Relaxed structures: I4/mmm PbF4(001) on F-43m InP(100)

2 cells of PbF4(001) on 2 of InP(100), with [1-10] along [001]; the film is strained by −2.8% and −2.8% in the plane and +0.4% along its normal. The learned potential PET-MAD placed the film on the substrate, for up to three pairs of terminations. DFT then relaxed up to 6 Å on each side of the interface, with the rest of the substrate held and the rest of the film rigid, and the same atoms of each slab alone.

The interface (40 F, 16 In, 16 P and 10 Pb atoms), relaxed in r2SCAN+rVV10:
82
Lattice="4.162 4.162 0 -4.162 4.162 0 0 0 57.6" pbc="T T F"
P 0.004 6.188 7.039
In -1.606 6.25 8.861
In 1.603 6.253 8.872
P -2.086 4.17 10.273
P 2.081 4.167 10.27
In -0.003 0.025 11.768
In -0.002 4.137 11.764
P 0 2.081 13.232
P 0 6.243 13.232
In -2.081 2.081 14.704
In 2.081 2.081 14.704
P -2.081 4.162 16.175
P 2.081 4.162 16.175
In 0 0 17.647
In 0 4.162 17.647
P 0 2.081 19.118
P 0 6.243 19.118
In -2.081 2.081 20.59
In 2.081 2.081 20.59
P -2.081 4.162 22.061
P 2.081 4.162 22.061
In 0 0 23.533
In 0 4.162 23.533
P 0 2.081 25.004
P 0 6.243 25.004
In 2.08 2.09 26.488
In 2.086 6.215 26.503
P -2.045 4.161 27.91
P 1.897 4.144 27.957
In 4.075 4.08 29.174
In -0.165 4.277 29.669
F 0.374 6.319 29.738
F 1.902 1.961 30.288
P 0.159 1.915 30.666
F -1.428 1.755 31.304
F 0.15 4.606 31.701
F -2.566 4.07 32.343
F 2.974 3.078 32.587
Pb 1.14 1.959 33.1
Pb 0.976 6.218 33.242
F -0.802 2.018 34.12
F -1.849 5.753 34.73
F -3.686 3.812 34.884
F 0.824 4.059 34.858
F 0.636 1.882 36.893
Pb -3.537 3.963 36.897
F -1.456 3.96 36.9
Pb 0.625 3.963 36.897
F 2.706 3.96 36.9
F 0.636 6.044 36.893
F -1.453 1.882 38.765
F -1.453 6.044 38.765
F -3.535 3.963 38.887
F 0.627 3.963 38.887
Pb -1.456 1.882 40.755
F 0.625 1.879 40.758
F -1.445 3.963 40.752
F 2.717 3.963 40.752
Pb -1.456 6.044 40.755
F 0.625 6.041 40.758
F -3.534 3.963 42.624
F 0.628 3.963 42.624
F -1.454 1.882 42.746
F -1.454 6.044 42.746
F 0.636 1.882 44.611
Pb -3.537 3.963 44.614
F -1.456 3.96 44.618
Pb 0.625 3.963 44.614
F 2.706 3.96 44.618
F 0.636 6.044 44.611
F -1.45 1.887 46.608
F -3.536 3.963 46.598
F 0.626 3.963 46.598
F -1.45 6.049 46.608
Pb -1.455 1.889 48.584
F 0.625 1.871 48.649
F 0.626 6.034 48.649
Pb -1.455 6.051 48.584
F -1.453 3.97 48.651
F 2.709 3.97 48.651
F -1.463 1.893 50.546
F -1.463 6.055 50.546

The strained slab of I4/mmm PbF4(001) alone (40 F and 10 Pb atoms), relaxed in r2SCAN+rVV10:
50
Lattice="4.162 4.162 0 -4.162 4.162 0 0 0 33.6" pbc="T T F"
F -1.44 1.831 6.975
F -1.453 6 6.974
Pb -1.445 1.833 8.931
F 0.636 2.343 8.877
F -1.956 3.914 8.869
F 3.227 3.914 8.873
F 0.636 5.484 8.865
Pb -1.445 5.995 8.93
F -1.445 1.84 10.904
F -1.435 5.995 10.903
F -3.521 3.923 11.073
F 0.641 3.92 11.072
F 0.655 1.841 13.043
Pb -3.518 3.922 13.047
F -1.436 3.919 13.05
Pb 0.645 3.922 13.047
F 2.726 3.919 13.05
F 0.655 6.003 13.043
F -1.434 1.841 14.915
F -1.434 6.003 14.915
F -3.516 3.922 15.037
F 0.646 3.922 15.037
Pb -1.436 1.841 16.906
F 0.645 1.838 16.909
F -1.426 3.922 16.902
F 2.736 3.922 16.902
Pb -1.436 6.003 16.906
F 0.645 6 16.909
F -3.515 3.922 18.774
F 0.647 3.922 18.774
F -1.435 1.841 18.896
F -1.435 6.003 18.896
F 0.655 1.841 20.761
Pb -3.518 3.922 20.765
F -1.436 3.919 20.767
Pb 0.645 3.922 20.765
F 2.726 3.919 20.767
F 0.655 6.003 20.761
F -3.517 3.922 22.748
F 0.645 3.922 22.748
F -1.431 1.846 22.758
F -1.431 6.008 22.758
Pb -1.435 1.848 24.734
Pb -1.435 6.01 24.734
F 0.645 1.83 24.799
F -1.434 3.929 24.801
F 2.728 3.929 24.801
F 0.645 5.993 24.799
F -1.444 1.852 26.697
F -1.444 6.014 26.697

The interface (40 F, 16 In, 16 P and 10 Pb atoms), relaxed in r2SCAN+rVV10:
82
Lattice="4.162 4.162 0 -4.162 4.162 0 0 0 56" pbc="T T F"
In -0.001 0.005 6.613
P 0.001 2.387 6.82
P 0.001 5.946 6.818
In -2.08 6.242 8.373
In 2.078 6.242 8.374
P -2.088 4.161 9.861
P 2.088 4.16 9.862
In 0 0 11.325
In 0 4.162 11.325
P 0 2.081 12.796
P 0 6.243 12.796
In -2.081 2.081 14.268
In 2.081 2.081 14.268
P -2.081 4.162 15.739
P 2.081 4.162 15.739
In 0 0 17.211
In 0 4.162 17.211
P 0 2.081 18.682
P 0 6.243 18.682
In -2.081 2.081 20.154
In 2.081 2.081 20.154
P -2.081 4.162 21.625
P 2.081 4.162 21.625
In 0 0 23.097
In 0 4.162 23.097
P -0.011 2.014 24.567
P -0.004 6.311 24.567
In -2.089 2.154 26.088
In -2.09 6.177 26.073
P 1.069 4.164 27.274
P -1.182 4.17 27.432
F -0.116 2.212 29.707
F -0.057 6.066 29.681
In 0.826 4.065 29.771
F 2.056 2.788 31.085
F -3.411 3.946 31.097
F -0.629 4.276 31.316
F 1.748 5.366 31.272
Pb -0.155 6.404 31.868
Pb -0.217 1.767 32.098
F 3.582 3.822 33.242
F -0.071 5.296 33.558
F 1.552 2.307 33.72
F -2.079 2.682 33.671
Pb -2.307 2.581 35.727
F -0.226 2.579 35.73
Pb 1.855 2.581 35.727
F -2.296 4.663 35.723
F 1.866 4.663 35.723
F -0.226 6.741 35.73
F -0.223 0.5 37.596
F -0.223 4.662 37.596
F -2.305 2.581 37.717
F 1.857 2.581 37.717
Pb -0.226 0.5 39.586
F -0.215 2.582 39.582
F -2.307 4.66 39.589
Pb -0.226 4.662 39.586
F 1.855 4.66 39.589
F -0.215 6.744 39.582
F -2.304 2.582 41.455
F 1.858 2.582 41.455
F -0.224 0.5 41.576
F -0.224 4.662 41.576
Pb -2.307 2.581 43.445
F -0.226 2.579 43.448
Pb 1.855 2.581 43.445
F -2.296 4.663 43.441
F 1.866 4.663 43.441
F -0.226 6.741 43.448
F -0.22 0.506 45.438
F -2.306 2.582 45.428
F 1.856 2.582 45.428
F -0.22 4.668 45.438
Pb -0.225 0.507 47.415
Pb -0.225 4.67 47.415
F -0.223 2.588 47.481
F -2.306 4.652 47.479
F 1.856 4.652 47.479
F -0.223 6.75 47.481
F -0.233 0.511 49.377
F -0.233 4.673 49.377
